Relaxed crystal structures

Co3Rh3Ga2B (P-62m), relaxed in r2SCAN:
{"group": "P-62m", "cell": {"a": 6.639, "c": 2.846}, "sites": [["B", "1a", 0, 0, 0], ["Ga", "2d", "1/3", "2/3", 0.5], ["Rh", "3f", 0.611, 0, 0], ["Co", "3g", 0.2252, 0, 0.5]]}

YCoGa (P-62m), relaxed in r2SCAN:
{"group": "P-62m", "cell": {"a": 7.01, "c": 3.767}, "sites": [["Co", "1a", 0, 0, 0], ["Co", "2d", "1/3", "2/3", 0.5], ["Y", "3f", 0.5907, 0, 0], ["Ga", "3g", 0.2418, 0, 0.5]]}
